Relaxed structures: Im-3m V(110) on R-3m LaSb5O12(10-14)

12 cells of V(110) on 1 of LaSb5O12(10-14), with [1-12] along [1-210]; the film is strained by −0.2% and −2.8% in the plane and +2.2% along its normal. The learned potential PET-MAD placed the film on the substrate, for up to three pairs of terminations. DFT then relaxed up to 6 Å on each side of the interface, with the rest of the substrate held and the rest of the film rigid, and the same atoms of each slab alone.

The interface (La6O72Sb30V72), relaxed in r2SCAN+rVV10:
180
Lattice="7.285 0 0 0 10.0328 0 0 0 48" pbc="T T F"
O 6.77 6.853 7.354
Sb 1.395 6.345 7.638
O 0.045 0.133 8.255
Sb 0.007 2.056 8.323
O 6.149 7.578 8.439
O 1.693 7.929 8.688
O 1.347 5.138 9.226
O 1.456 2.24 9.629
O 5.78 2.18 9.585
O 5.606 5.07 9.624
Sb 0.101 8.704 9.553
La 3.761 3.837 9.834
O 3.626 1.197 10.588
Sb 7.187 5.265 10.733
O 5.926 9.453 10.724
O 0.037 7.252 10.939
O 1.364 9.505 10.861
Sb 5.441 1.246 11.323
Sb 1.82 1.316 11.362
O 3.579 5.37 11.728
Sb 3.642 7.369 11.729
O 4.994 3.119 11.912
O 2.269 3.16 11.914
O 7.256 1.448 12.075
La 0.008 8.916 13.041
O 5.054 0.375 13.06
O 2.187 0.461 13.118
Sb 3.637 3.921 13.111
O 5.095 7.429 13.06
O 2.218 7.477 13.088
O 0 6.421 14.06
O 2.272 4.724 14.264
O 5.013 4.724 14.264
Sb 3.642 0.519 14.467
O 3.642 2.501 14.466
Sb 1.821 6.568 14.809
Sb 5.464 6.568 14.809
O 0 0.602 15.151
Sb 0 2.583 15.15
O 1.371 8.411 15.354
O 5.914 8.411 15.354
O 3.642 6.715 15.557
O 1.438 2.691 16.509
O 5.847 2.691 16.509
La 3.642 4.196 16.528
O 1.438 5.702 16.547
O 5.847 5.702 16.547
Sb 0 9.213 16.528
O 3.642 1.678 17.498
O 1.371 10.014 17.702
O 5.914 10.014 17.702
Sb 0 5.809 17.905
O 0 7.791 17.904
Sb 1.821 1.825 18.247
Sb 5.464 1.825 18.247
O 3.642 5.891 18.59
Sb 3.642 7.873 18.588
O 2.272 3.668 18.792
O 5.013 3.668 18.792
O 0 1.972 18.996
O 2.204 7.98 19.947
O 5.081 7.98 19.947
O 2.204 0.959 19.985
O 5.081 0.959 19.985
Sb 3.642 4.47 19.966
La 0 9.486 19.966
O 0 6.968 20.936
O 2.272 5.271 21.14
O 5.013 5.271 21.14
Sb 3.642 1.066 21.344
O 3.642 3.048 21.343
Sb 1.821 7.114 21.685
Sb 5.464 7.114 21.685
O 0 1.149 22.028
Sb 0 3.13 22.027
O 1.371 8.958 22.23
O 5.914 8.958 22.23
O 3.642 7.261 22.434
O 1.469 3.213 23.378
O 5.891 3.312 23.401
La 3.636 4.735 23.427
O 1.407 6.249 23.43
O 5.81 6.255 23.433
Sb 7.278 9.767 23.39
O 3.721 2.271 24.365
O 1.414 0.509 24.509
O 5.987 0.625 24.55
Sb 7.224 6.359 24.779
O 7.24 8.352 24.797
Sb 1.901 2.331 25.113
Sb 5.543 2.441 25.145
Sb 2.904 8.24 25.525
O 2.341 4.15 25.715
O 5.105 4.287 25.677
O 3.649 6.429 25.774
O 0.101 2.513 25.879
O 4.374 9.277 26.248
La 0.018 0.09 26.774
O 2.306 1.281 26.761
O 5.157 1.723 26.94
Sb 3.712 4.878 26.982
O 1.873 8.463 27.314
Sb 3.844 0.449 27.735
Sb 5.898 7.609 28.314
O 0.137 1.207 28.973
O 5.765 3.934 29.091
O 1.163 4.928 29.077
O 2.744 2.281 29.195
V 2.054 8.475 29.228
V 6.649 2.614 30.03
V 4.224 9.312 30.03
V 6.484 0.004 30.147
V 1.674 0.827 30.143
V 1.822 3.572 30.137
V 6.821 5.299 30.137
V 4.368 4.45 30.23
V 1.946 6.231 30.171
V 4.17 1.822 30.334
V 4.34 6.848 30.29
V 7.186 7.759 30.618
V 2.946 7.722 32.2
V 3.049 0.189 32.275
V 5.448 0.967 32.289
V 0.581 1.844 32.266
V 5.46 3.523 32.305
V 0.605 4.281 32.278
V 3.054 5.214 32.285
V 5.482 6.02 32.337
V 5.448 8.507 32.347
V 0.68 9.437 32.284
V 3.034 2.673 32.356
V 0.645 6.737 32.508
V 6.635 0.17 34.436
V 1.785 0.995 34.428
V 6.654 2.66 34.449
V 1.824 3.488 34.437
V 1.818 8.538 34.434
V 4.213 9.34 34.425
V 4.229 1.806 34.456
V 4.247 4.342 34.456
V 6.646 5.156 34.469
V 1.839 6.013 34.469
V 4.251 6.864 34.451
V 6.673 7.713 34.514
V 3.024 0.158 36.597
V 5.452 0.994 36.597
V 0.595 1.83 36.597
V 3.024 2.666 36.597
V 5.452 3.502 36.597
V 0.595 4.338 36.597
V 3.024 5.174 36.597
V 5.452 6.01 36.597
V 0.595 6.846 36.597
V 3.024 7.683 36.597
V 5.452 8.518 36.597
V 0.595 9.355 36.597
V 6.664 0.162 38.763
V 1.807 0.999 38.763
V 4.236 1.835 38.763
V 6.664 2.671 38.763
V 1.807 3.507 38.763
V 4.236 4.343 38.763
V 6.664 5.179 38.763
V 1.807 6.015 38.763
V 4.236 6.851 38.763
V 6.664 7.687 38.763
V 1.807 8.523 38.763
V 4.236 9.359 38.763
V 3.022 0.167 40.778
V 5.45 1.003 40.778
V 0.594 1.839 40.778
V 3.022 2.675 40.778
V 5.45 3.511 40.778
V 0.594 4.347 40.778
V 3.022 5.183 40.778
V 5.45 6.019 40.778
V 0.594 6.855 40.778
V 3.022 7.691 40.778
V 5.45 8.527 40.778
V 0.594 9.363 40.778

The strained slab of Im-3m V(110) alone (V72), relaxed in r2SCAN+rVV10:
72
Lattice="7.285 0 0 0 10.0328 0 0 0 24" pbc="T T F"
V 6.829 0.176 6.757
V 1.972 1.012 6.757
V 4.401 1.849 6.757
V 6.829 2.685 6.757
V 1.972 3.521 6.757
V 4.401 4.357 6.757
V 6.829 5.193 6.757
V 1.972 6.029 6.757
V 4.401 6.865 6.757
V 6.829 7.701 6.757
V 1.972 8.537 6.757
V 4.401 9.373 6.757
V 3.187 0.176 8.79
V 5.615 1.012 8.79
V 0.759 1.848 8.79
V 3.187 2.684 8.79
V 5.615 3.521 8.79
V 0.759 4.357 8.79
V 3.187 5.193 8.79
V 5.615 6.029 8.79
V 0.759 6.865 8.79
V 3.187 7.701 8.79
V 5.615 8.537 8.79
V 0.759 9.373 8.79
V 6.83 0.176 10.913
V 1.973 1.012 10.913
V 4.401 1.848 10.913
V 6.83 2.684 10.913
V 1.973 3.52 10.913
V 4.401 4.356 10.913
V 6.83 5.192 10.913
V 1.973 6.029 10.913
V 4.401 6.865 10.913
V 6.83 7.701 10.913
V 1.973 8.537 10.913
V 4.401 9.373 10.913
V 3.186 0.177 13.065
V 5.614 1.013 13.065
V 0.758 1.849 13.065
V 3.186 2.685 13.065
V 5.614 3.521 13.065
V 0.758 4.357 13.065
V 3.186 5.193 13.065
V 5.614 6.029 13.065
V 0.758 6.865 13.065
V 3.186 7.701 13.065
V 5.614 8.537 13.065
V 0.758 9.374 13.065
V 6.826 0.181 15.231
V 1.97 1.018 15.231
V 4.398 1.853 15.231
V 6.826 2.69 15.231
V 1.97 3.526 15.231
V 4.398 4.362 15.231
V 6.826 5.198 15.231
V 1.97 6.034 15.231
V 4.398 6.87 15.231
V 6.826 7.706 15.231
V 1.97 8.542 15.231
V 4.398 9.378 15.231
V 3.184 0.186 17.246
V 5.612 1.022 17.246
V 0.756 1.858 17.246
V 3.184 2.694 17.246
V 5.612 3.53 17.246
V 0.756 4.366 17.246
V 3.184 5.202 17.246
V 5.612 6.038 17.246
V 0.756 6.874 17.246
V 3.184 7.71 17.246
V 5.612 8.546 17.246
V 0.756 9.382 17.246
